Relaxed surfaces of Zr4Co3Ni (Im-3m)

Miller indices refer to the conventional cell with roughly a = 6.4 Å. A slab's termination, or an adsorbate's site, needn't be the most stable one. Unless it was free, the lattice is the bulk crystal's, which may come from another functional.

A (110) slab (6 Co, 2 Ni and 8 Zr atoms, net moment 2.8 μB), relaxed in r2SCAN with the first 8 atoms held:
16
Lattice="5.5526 0 0 -1.8509 5.235 0 0 0 21.8005" pbc="T T F"
Co 0 0 9.767
Zr 2.776 0 9.767
Zr -0.925 2.618 9.767
Ni 1.851 2.618 9.767
Zr 0.925 1.309 12.034
Co 3.702 1.309 12.034
Co 0 3.926 12.034
Zr 2.776 3.926 12.034
Zr 0.922 1.304 7.475
Zr 2.78 3.931 7.475
Co 3.72 1.296 7.759
Co -0.018 3.939 7.759
Ni 0 0 14.015
Co 1.851 2.618 14.056
Zr 2.776 0 14.313
Zr -0.925 2.618 14.313

A (110) slab (6 Co, 2 Ni and 8 Zr atoms, net moment 2.7 μB), relaxed in r2SCAN with the first 8 atoms held:
16
Lattice="5.5526 0 0 -1.8509 5.235 0 0 0 21.8005" pbc="T T F"
Zr 0.922 1.304 6.225
Zr 2.78 3.931 6.225
Co 3.72 1.296 6.509
Co -0.018 3.939 6.509
Co 0 0 8.517
Zr 2.776 0 8.517
Zr -0.925 2.618 8.517
Ni 1.851 2.618 8.517
Zr 0.935 1.323 10.801
Zr 2.766 3.912 10.801
Co 3.71 1.303 10.919
Co -0.009 3.932 10.919
Ni 0 0 12.782
Co 1.851 2.618 12.838
Zr 2.776 0 13.12
Zr -0.925 2.618 13.12

A (110) slab (6 Co, 2 Ni and 8 Zr atoms, net moment 3 μB), relaxed in r2SCAN with the first 8 atoms held:
16
Lattice="5.5526 0 0 -1.8509 5.235 0 0 0 21.8005" pbc="T T F"
Zr 2.776 0 6.237
Zr -0.925 2.618 6.237
Ni 0 0 6.535
Co 1.851 2.618 6.495
Zr 0.925 1.309 8.517
Co 3.702 1.309 8.517
Co 0 3.926 8.517
Zr 2.776 3.926 8.517
Zr 2.776 0 10.816
Zr -0.925 2.618 10.816
Co 0 0 10.87
Ni 1.851 2.618 10.986
Co 3.718 1.297 12.828
Co -0.017 3.938 12.828
Zr 0.92 1.301 13.145
Zr 2.782 3.934 13.145

A (110) slab with F added as an adsorbate (12 Co, 1 F, 4 Ni and 16 Zr atoms, net moment 7 μB), relaxed in r2SCAN with the first 16 atoms held:
33
Lattice="3.7017 5.235 0 -7.4034 5.235 0 0 0 21.8005" pbc="T T F"
Zr 0.922 1.304 6.225
Zr -2.773 3.931 6.225
Zr 2.78 3.931 6.225
Zr -0.929 6.539 6.225
Co -1.833 1.296 6.509
Co -5.571 3.939 6.509
Co -0.018 3.939 6.509
Co -3.683 6.531 6.509
Co 0 0 8.517
Ni -3.702 2.618 8.517
Zr -0.925 2.618 8.517
Ni 1.851 2.618 8.517
Zr -4.627 5.235 8.517
Co -1.851 5.235 8.517
Zr 0.925 5.235 8.517
Zr -2.776 7.853 8.517
Zr 0.932 1.335 10.781
Zr -2.765 3.913 10.844
Zr 2.754 3.912 10.781
Zr -0.909 6.537 10.844
Co -5.551 3.925 10.873
Co -0.009 3.933 10.901
Co -3.687 6.533 10.916
Co -1.843 1.303 10.973
Ni -7.309 5.168 12.692
Co 1.82 2.639 12.829
Ni -1.778 5.184 12.806
Co -3.845 2.719 12.854
Zr -4.654 5.265 13.105
Zr -2.813 7.868 13.105
Zr -0.876 2.589 13.189
Zr 0.969 5.198 13.189
F -2.02 1.428 14.587

A (110) slab with F added as an adsorbate (12 Co, 1 F, 4 Ni and 16 Zr atoms, net moment 9 μB), relaxed in r2SCAN with the first 16 atoms held:
33
Lattice="3.7017 5.235 0 -7.4034 5.235 0 0 0 21.8005" pbc="T T F"
Zr -0.925 2.618 6.237
Zr -4.627 5.235 6.237
Zr 0.925 5.235 6.237
Zr -2.776 7.853 6.237
Ni 0 0 6.535
Co -3.702 2.618 6.495
Co 1.851 2.618 6.495
Ni -1.851 5.235 6.535
Co -1.851 1.309 8.517
Zr 0.925 1.309 8.517
Co -5.553 3.926 8.517
Zr -2.776 3.926 8.517
Co 0 3.926 8.517
Zr 2.776 3.926 8.517
Co -3.702 6.544 8.517
Zr -0.925 6.544 8.517
Zr -0.916 2.62 10.822
Zr -4.627 5.244 10.823
Zr 0.926 5.225 10.822
Zr -2.785 7.85 10.823
Co 0 0 10.945
Ni -3.701 2.617 10.898
Ni 1.851 2.617 10.905
Co -1.851 5.235 10.89
Co -1.983 1.402 12.787
Co -5.419 3.832 12.787
Co 0.036 3.901 12.823
Co -3.739 6.57 12.823
Zr 0.936 1.325 13.216
Zr -2.762 3.946 13.152
Zr 2.765 3.911 13.216
Zr -0.939 6.523 13.152
F -7.402 5.234 14.617
